Relaxed point defects in GeS2 (I-42d)

Each is one defect in a periodic cell, named by the atoms that it adds and removes. Nearby atoms may have rearranged, and its site needn't be the most stable one. Unless it was free, the lattice is the bulk crystal's, which may come from another functional.

One interstitial Cu atom (CuGe16S32, charge +1), relaxed in r2SCAN:
49
Lattice="-11.3525 0 0 0 -11.3525 0 -5.6762 -5.6762 9.018" pbc="T T T"
Ge -0.037 -5.636 0.014
Ge -5.639 -0.034 0.016
S -10.114 -9.982 1.125
S -4.323 -9.957 1.1
S -6.911 -7.057 1.107
S -1.349 -7.081 1.088
S -10.102 -4.223 1.141
S -6.927 -1.459 1.133
S -4.299 -4.228 1.193
S -1.372 -1.453 1.192
Ge -11.383 -8.497 2.218
Ge -5.638 -8.526 2.215
Ge -11.386 -2.868 2.346
Ge -5.639 -2.807 2.341
S -7.094 -9.829 3.291
S -9.924 -7.186 3.284
S -9.953 -12.886 3.403
S -12.766 -9.799 3.377
S -4.246 -7.218 3.363
S -7.075 -4.137 3.4
S -4.226 -12.869 3.471
S -12.788 -4.16 3.482
Ge -8.515 -8.511 4.391
Ge -8.513 -14.189 4.51
Ge -2.842 -8.513 4.507
Ge -14.191 -14.193 4.62
S -9.836 -9.911 5.532
S -7.194 -7.119 5.539
S -7.204 -12.749 5.608
S -4.128 -9.944 5.636
S -9.823 -4.274 5.614
S -12.874 -12.784 5.734
S -12.908 -7.11 5.662
S -4.158 -4.264 5.719
Ge -8.54 -11.314 6.664
Ge -8.483 -5.703 6.666
Ge -14.176 -11.32 6.801
Ge -14.208 -5.71 6.808
S -7.121 -9.974 7.814
S -9.893 -7.042 7.824
S -12.729 -15.78 7.896
S -7.126 -15.774 7.87
S -15.644 -12.598 7.904
S -9.884 -12.603 7.874
S -12.742 -9.997 7.908
S -15.625 -7.034 7.928
Ge -11.309 -11.311 8.988
Cu -8.512 -8.52 9.011
Ge -5.714 -5.715 8.994

One interstitial Cu atom (CuGe16S32, charge +3), loosely relaxed in r2SCAN:
49
Lattice="-11.3525 0 0 0 -11.3525 0 -5.6762 -5.6762 9.018" pbc="T T T"
Ge -5.735 -11.28 0.171
Ge -5.694 -5.727 0.159
S -10.621 -3.837 0.349
S -1.332 -1.401 0.886
S -1.246 -7.059 1.219
S -4.33 -4.302 1.189
S -7.004 -1.439 1.212
S -10.001 -9.902 1.262
S -4.402 -9.912 1.318
S -7.001 -7.106 1.327
Ge -11.474 -2.805 2.24
Ge -5.619 -2.825 2.273
Ge -11.29 -8.476 2.395
Ge -5.679 -8.496 2.464
S -9.871 -13.018 3.204
S -12.781 -4.18 3.315
S -4.171 -12.857 3.357
S -12.763 -9.769 3.421
S -6.97 -4.211 3.428
S -9.849 -7.191 3.541
S -7.07 -9.861 3.585
S -4.28 -7.178 3.595
Ge -8.573 -3.047 4.421
Ge -14.133 -14.159 4.505
Ge -14.14 -8.474 4.624
Ge -8.559 -8.634 4.659
S -7.404 -12.865 5.544
S -12.755 -12.797 5.611
S -9.857 -4.446 5.576
S -4.061 -4.237 5.609
S -10.014 -9.96 5.709
S -4.039 -9.994 5.694
S -12.802 -7.101 5.756
S -7.27 -7.377 6.159
Ge -8.835 -11.561 6.647
Ge -14.055 -11.41 6.777
Ge -14.067 -5.573 6.767
Ge -8.572 -5.63 6.955
S -6.793 -10.56 7.218
S -7.118 -15.575 7.889
S -15.57 -6.791 7.924
S -12.732 -15.63 7.982
S -15.341 -12.832 7.988
S -12.735 -10.101 7.996
S -9.94 -12.773 8.083
Cu -6.543 -8.51 8.088
S -9.977 -6.906 8.075
Ge -5.616 -11.67 8.848
Ge -16.982 -16.799 8.997

One interstitial Cu atom (CuGe16S32, charge -1), loosely relaxed in r2SCAN:
49
Lattice="-11.3525 0 0 0 -11.3525 0 -5.6762 -5.6762 9.018" pbc="T T T"
Cu -2.934 -3.104 0.014
Ge -5.606 -0.127 0.044
Ge -11.203 -11.216 0.604
S -9.698 -9.315 0.906
S -6.995 -7.207 1.011
S -1.279 -6.977 1.125
S -10.142 -4.229 1.138
S -4.339 -10.037 1.177
S -4.373 -4.359 1.201
S -6.929 -1.522 1.171
S -1.655 -1.777 1.265
Ge -5.662 -8.555 2.212
Ge -11.122 -8.301 2.167
Ge -11.569 -2.977 2.346
Ge -5.68 -2.917 2.367
S -12.586 -9.742 3.142
S -4.199 -7.227 3.25
S -10.042 -13.006 3.378
S -7.091 -9.77 3.41
S -7.147 -4.238 3.389
S -4.29 -13.027 3.558
S -9.937 -7.013 3.566
S -12.727 -4.332 3.698
Ge -14.055 -8.516 4.335
Ge -8.486 -8.404 4.509
Ge -8.585 -2.918 4.507
Ge -14.198 -2.983 4.673
S -4.052 -9.923 5.419
S -7.262 -12.774 5.517
S -9.845 -9.894 5.515
S -12.9 -7.156 5.63
S -12.895 -12.811 5.686
S -7.108 -7.134 5.71
S -9.75 -4.342 5.765
S -4.156 -4.306 5.867
Ge -8.584 -11.356 6.613
Ge -14.185 -11.292 6.675
Ge -14.229 -5.823 6.918
Ge -8.304 -5.643 6.891
S -15.713 -12.514 7.726
S -7.168 -9.996 7.722
S -9.91 -12.644 7.85
S -12.628 -15.881 7.854
S -12.775 -10.028 7.875
S -9.826 -7.071 7.869
S -6.952 -15.743 8.016
S -15.537 -6.946 8.218
Ge -11.391 -11.395 8.968
Ge -5.723 -11.259 8.964

One interstitial Cu atom (CuGe16S32, atomic moments summing to 0.7 μB), relaxed in r2SCAN:
49
Lattice="-11.3525 0 0 0 -11.3525 0 -5.6762 -5.6762 9.018" pbc="T T T"
Cu -2.905 -2.963 0.023
Ge -5.622 -0.069 0.009
Ge -11.292 -11.324 0.208
S -9.899 -9.6 0.959
S -4.328 -9.991 1.121
S -6.951 -7.131 1.066
S -1.33 -7.007 1.112
S -10.148 -4.198 1.134
S -6.927 -1.478 1.135
S -4.35 -4.286 1.21
S -1.57 -1.613 1.261
Ge -5.649 -8.548 2.21
Ge -11.263 -8.395 2.172
Ge -11.509 -2.904 2.35
Ge -5.668 -2.84 2.357
S -12.679 -9.764 3.251
S -7.1 -9.804 3.339
S -4.224 -7.232 3.308
S -10.018 -12.92 3.37
S -9.931 -7.092 3.409
S -7.125 -4.171 3.383
S -4.278 -12.921 3.524
S -12.771 -4.238 3.603
Ge -14.12 -8.518 4.419
Ge -8.511 -8.461 4.434
Ge -8.566 -2.854 4.483
Ge -14.208 -14.242 4.642
S -9.857 -9.897 5.517
S -4.093 -9.91 5.548
S -7.254 -12.753 5.563
S -12.867 -7.114 5.587
S -7.157 -7.128 5.602
S -12.895 -12.782 5.713
S -9.791 -4.306 5.653
S -4.157 -4.279 5.778
Ge -8.58 -11.325 6.638
Ge -8.398 -5.669 6.749
Ge -14.187 -11.295 6.751
Ge -14.193 -5.766 6.808
S -12.674 -15.822 7.847
S -15.686 -12.547 7.825
S -7.155 -9.976 7.761
S -9.862 -7.049 7.83
S -7.036 -15.748 7.893
S -9.911 -12.621 7.86
S -12.771 -10.001 7.911
S -15.556 -7.001 7.999
Ge -11.356 -11.347 8.981
Ge -5.732 -11.272 8.998

One interstitial Cu atom (CuGe16S32, charge +2, atomic moments summing to 0.8 μB), relaxed in r2SCAN:
49
Lattice="-11.3525 0 0 0 -11.3525 0 -5.6762 -5.6762 9.018" pbc="T T T"
Ge -5.673 -11.35 0.057
Ge -11.35 -5.679 0.084
S -10.095 -9.984 1.14
S -4.326 -9.94 1.115
S -1.357 -7.092 1.124
S -6.941 -7.048 1.121
S -4.338 -4.225 1.128
S -6.96 -1.454 1.128
S -1.336 -1.457 1.132
S -10.059 -4.23 1.153
Ge -11.387 -8.518 2.239
Ge -5.652 -8.51 2.223
Ge -11.359 -2.885 2.343
Ge -5.655 -2.775 2.336
S -7.092 -9.824 3.305
S -9.928 -7.204 3.302
S -9.948 -12.877 3.394
S -4.209 -12.861 3.437
S -12.777 -9.819 3.388
S -4.248 -7.216 3.373
S -12.797 -4.158 3.447
S -7.049 -4.135 3.408
Ge -8.51 -8.514 4.414
Ge -8.508 -14.183 4.503
Ge -2.853 -8.522 4.518
Ge -14.188 -14.188 4.608
S -7.201 -12.743 5.615
S -9.84 -9.897 5.572
S -4.163 -9.947 5.635
S -12.888 -7.124 5.649
S -7.182 -7.131 5.573
S -9.818 -4.288 5.589
S -12.879 -12.777 5.722
S -4.154 -4.269 5.691
Ge -8.568 -11.339 6.67
Ge -8.455 -5.681 6.665
Ge -14.199 -11.325 6.787
Ge -14.186 -5.702 6.775
S -12.712 -15.767 7.866
S -7.121 -15.734 7.867
S -15.655 -12.614 7.899
S -9.899 -12.636 7.874
S -12.765 -9.999 7.889
S -7.118 -10.023 7.882
S -15.607 -7.013 7.905
S -9.889 -7.003 7.872
Ge -11.356 -11.349 8.945
Cu -8.503 -8.522 9.006
Ge -5.68 -5.669 8.952
